Relaxed surfaces of Mg3As2O8 (Cmce)

Miller indices refer to the conventional cell with roughly a = 6.0 Å, b = 11.3 Å, c = 8.2 Å. A slab's termination, or an adsorbate's site, needn't be the most stable one. Unless it was free, the lattice is the bulk crystal's, which may come from another functional.

A (130) slab (16 As, 24 Mg and 64 O atoms), relaxed in r2SCAN:
104
Lattice="8.1953 0 0 0 10.6506 0 0 0 28.6763" pbc="T T F"
O 0.165 0.914 7.272
O 6.022 2.567 7.44
O 2.286 8.637 7.857
As 7.287 1.86 8.148
Mg 1.283 10.299 8.072
O 0.834 6.291 8.29
O 5.831 5.244 8.771
O 0.139 3.098 8.852
Mg 7.701 4.98 8.874
As 1.296 7.772 8.88
O 3.653 3.471 9.006
O 0.091 8.988 9.19
Mg 1.979 2.674 9.381
O 2.207 0.724 9.467
O 6.749 0.821 9.485
Mg 6.345 9.566 9.742
As 4.795 4.405 9.754
O 4.225 9.609 9.98
O 2.157 7.501 10.376
O 6.171 7.698 10.433
Mg 4.205 7.576 10.493
O 3.929 5.619 10.589
As 3.192 0.099 10.691
O 8.159 5.773 10.752
O 5.745 3.576 10.958
Mg 1.987 5.502 10.989
Mg 6.128 1.634 11.194
O 1.845 3.532 11.19
O 4.069 1.348 11.396
As 7.256 6.97 11.508
O 0.006 1.625 11.658
O 2.055 10.126 11.867
O 6.169 10.196 11.952
O 0.038 8.201 12.136
Mg 8.185 10.262 12.088
As 0.941 2.811 12.411
Mg 2.056 8.083 12.444
O 4.102 8.334 12.378
O 6.363 6.2 12.713
Mg 6.122 4.216 12.851
O 2.165 6.12 12.861
O 8.178 3.991 13.138
As 5.073 9.497 13.11
O 4.072 4.186 13.249
O 2.044 2.093 13.543
Mg 4.092 2.115 13.497
O 6.147 2.127 13.488
O 4.108 0.047 13.793
O 0.016 0.245 13.975
As 3.119 5.35 14.009
Mg 2.077 0.01 14.08
O 5.97 8.739 14.318
O 1.872 8.686 14.359
Mg 6.175 6.764 14.597
As 7.217 1.424 14.668
O 4.114 6.528 14.701
O 0.01 6.727 14.883
O 6.142 4.681 15.133
O 2.05 4.647 15.188
Mg 8.19 4.659 15.179
O 8.17 2.588 15.427
O 4.081 2.783 15.538
As 0.976 7.928 15.566
O 6.262 0.654 15.815
Mg 2.024 2.557 15.825
O 2.265 0.574 15.963
Mg 6.153 9.341 16.233
As 5.038 3.963 16.265
O 0.004 9.09 16.298
O 4.135 9.224 16.541
Mg 4.087 7.162 16.589
O 2.071 7.229 16.724
O 6.153 7.298 16.81
O 4.104 5.149 17.019
As 3.158 10.454 17.168
O 8.167 5.426 17.28
O 5.942 3.242 17.486
Mg 2.031 5.14 17.482
Mg 6.085 1.272 17.687
O 1.648 3.197 17.718
O 4.061 1.001 17.924
As 7.29 6.675 17.985
O 8.027 1.154 18.087
O 2.074 9.727 18.243
Mg 0.107 9.849 18.184
O 6.255 9.923 18.3
O 0.127 7.815 18.696
As 0.697 2.369 18.922
Mg 2.248 7.858 18.934
O 2.651 5.953 19.192
O 6.305 6.05 19.209
Mg 6.077 4.1 19.295
O 4.188 8.437 19.486
O 7.751 3.303 19.67
Mg 3.604 1.794 19.802
O 4.236 3.675 19.824
As 5.394 9.653 19.796
O 1.733 1.53 19.905
O 4.932 0.483 20.386
As 3.19 4.914 20.529
Mg 5.381 7.126 20.605
O 6.384 8.787 20.819
O 1.924 4.207 21.236
O 4.262 5.86 21.404

A (131) slab (16 As, 24 Mg and 64 O atoms), relaxed in r2SCAN:
104
Lattice="10.1689 0 0 4.8226 9.2115 0 0 0 27.6917" pbc="T T F"
O 3.156 4.803 7.199
O 10.457 0.745 7.744
O 10.391 4.278 7.875
Mg 9.93 2.523 8.282
O 5.774 4.565 8.263
As 4.104 4.608 8.49
O 11.218 6.838 8.684
O 2.639 0.006 9.013
O 7.64 0.267 9.075
As 10.492 5.416 9.067
As 0.981 0.392 9.209
Mg 7.363 4.488 9.242
O 8.302 2.818 9.339
Mg 12.897 7.549 9.323
O 3.627 3.164 9.404
O 8.818 5.828 9.364
O 3.913 5.941 9.609
Mg 4.21 1.295 9.666
Mg 8.375 7.633 9.812
O 11.015 1.907 10.047
O 4.864 8.409 10.019
As 7.517 1.531 10.118
O 9.83 8.746 10.324
O 5.95 2.08 10.448
O 11.16 4.767 10.536
Mg 5.423 6.568 10.727
Mg 2.317 3.287 10.863
O 6.606 5.013 11.002
O 7.133 7.833 11.323
O 12.291 7.878 11.304
O 3.175 1.332 11.58
O 8.35 1.29 11.637
As 10.727 8.347 11.704
O 8.934 4.145 12.07
O 3.866 4.184 12.104
Mg 14.013 8.616 12.088
As 2.29 0.009 12.29
Mg 4.847 2.328 12.342
Mg 9.926 2.311 12.367
As 7.351 4.579 12.448
O 9.926 7.008 12.362
O 0.698 0.496 12.527
Mg 10.701 5.174 12.475
O 4.565 6.786 12.472
O 5.833 0.485 12.709
O 11.586 3.271 13.014
O 6.486 3.248 13.132
As 3.795 5.474 13.191
O 7.284 5.896 13.493
O 12.361 5.9 13.491
Mg 7.403 1.341 13.634
O 7.823 8.778 13.745
O 13.249 8.844 13.946
Mg 8.847 7.069 14.058
O 3.889 2.511 14.201
O 8.966 2.515 14.198
As 2.286 2.937 14.5
O 9.764 5.162 14.559
O 4.663 5.14 14.678
O 10.417 7.926 14.983
O 1.516 1.624 15.22
Mg 5.549 3.236 15.217
As 8.899 3.831 15.244
O 5.383 7.914 15.165
O 6.323 1.402 15.33
Mg 6.324 6.099 15.325
Mg 11.402 6.083 15.349
As 13.959 8.402 15.402
O 2.215 4.226 15.587
O 7.316 4.266 15.622
Mg 7.06 9.006 15.604
As 5.523 0.063 15.988
O 7.9 7.121 16.055
O 13.075 7.079 16.112
O 3.959 0.532 16.388
O 9.116 0.577 16.369
O 9.644 3.397 16.69
Mg 3.764 5.124 16.828
Mg 10.827 1.843 16.964
O 5.09 3.643 17.155
O 10.3 6.331 17.244
O 11.242 8.876 17.367
O 5.235 6.504 17.644
As 8.733 6.88 17.573
O 1.217 0.001 17.673
Mg 7.875 0.778 17.88
Mg 12.04 7.115 18.025
O 2.168 2.47 18.082
O 7.432 2.583 18.327
O 12.623 5.246 18.288
Mg 3.353 0.861 18.368
O 7.948 5.592 18.353
Mg 8.887 3.923 18.45
As 5.1 8.019 18.483
As 5.758 2.994 18.624
O 8.61 8.143 18.617
O 13.611 8.405 18.678
O 5.032 1.572 19.008
As 12.146 3.803 19.201
O 10.476 3.846 19.429
Mg 6.32 5.887 19.41
O 5.859 4.132 19.816
O 5.793 7.666 19.947
O 2.925 3.608 20.493

A (111) slab (12 As, 18 Mg and 48 O atoms), relaxed in r2SCAN with the first 30 atoms held:
78
Lattice="6.3989 0 0 2.8321 9.7666 0 0 0 27.6936" pbc="T T F"
O 6.016 1.403 11.499
Mg 3.567 3.987 11.618
Mg 4.983 8.87 11.618
O 7.517 6.571 11.737
Mg 5.661 6.027 12.238
O 1.623 3.554 12.286
O 3.039 8.437 12.286
O 2.154 0.829 12.738
O 3.563 5.714 12.735
As 2.363 6.979 12.793
Mg 6.456 0.502 13.227
O 3.989 2.867 13.344
O 5.405 7.752 13.345
As 7.346 3.686 13.824
O 6.101 4.817 13.766
O 4.6 0.267 13.928
As 3.355 1.398 13.87
O 6.712 2.217 14.35
O 8.128 7.099 14.349
Mg 4.245 4.582 14.467
As 4.771 7.871 14.901
O 2.147 4.256 14.955
O 3.57 9.137 14.958
O 2.678 1.53 15.407
O 4.094 6.414 15.408
Mg 7.872 8.824 15.456
O 6.016 8.28 15.957
Mg 0.735 1.097 16.076
Mg 2.151 5.98 16.076
O 4.685 3.681 16.195
O 3.568 0.195 6.845
O 0.651 0.843 6.789
O 2.91 2.576 7.246
Mg 4.958 1.8 7.26
As 2.238 1.018 7.44
O 4.231 7.493 7.858
O 5.134 3.601 8.305
Mg 3.081 9.254 8.255
Mg 3.098 3.734 8.725
O 6.668 5.867 8.841
O 5.308 0.841 8.936
O 1.82 0.578 9.083
As 6.217 4.367 9.382
As 3.819 6.911 9.353
O 1.214 3.398 9.461
O 2.505 7.969 9.641
O 3.28 5.363 9.709
Mg 7.066 7.432 9.972
As 4.696 1.023 10.477
O 3.541 2.31 10.472
O 5.042 7.261 10.54
Mg 1.459 2.029 10.834
O 5.5 4.424 10.937
O 6.767 9.349 10.879
O 6.648 5.565 16.727
O 5.116 0.623 16.787
Mg 2.848 3.102 16.788
O 7.162 2.82 17.155
As 5.975 4.084 17.194
O 8.579 7.693 17.263
Mg 6.489 7.382 17.662
O 1.213 0.006 17.767
O 2.536 4.856 17.938
As 4.453 0.8 18.348
O 3.109 1.825 18.315
O 4.675 7.091 18.289
As 3.484 8.288 18.281
O 5.396 4.089 18.735
O 6.722 9.022 18.924
Mg 1.073 1.834 18.982
O 5.612 1.297 19.431
As 1.97 4.916 19.547
Mg 4.909 5.667 19.628
O 7.066 6.185 19.68
O 3.08 8.396 19.902
O 1.408 3.46 20.091
Mg 7.7 7.961 20.203
O 3.184 5.556 20.514
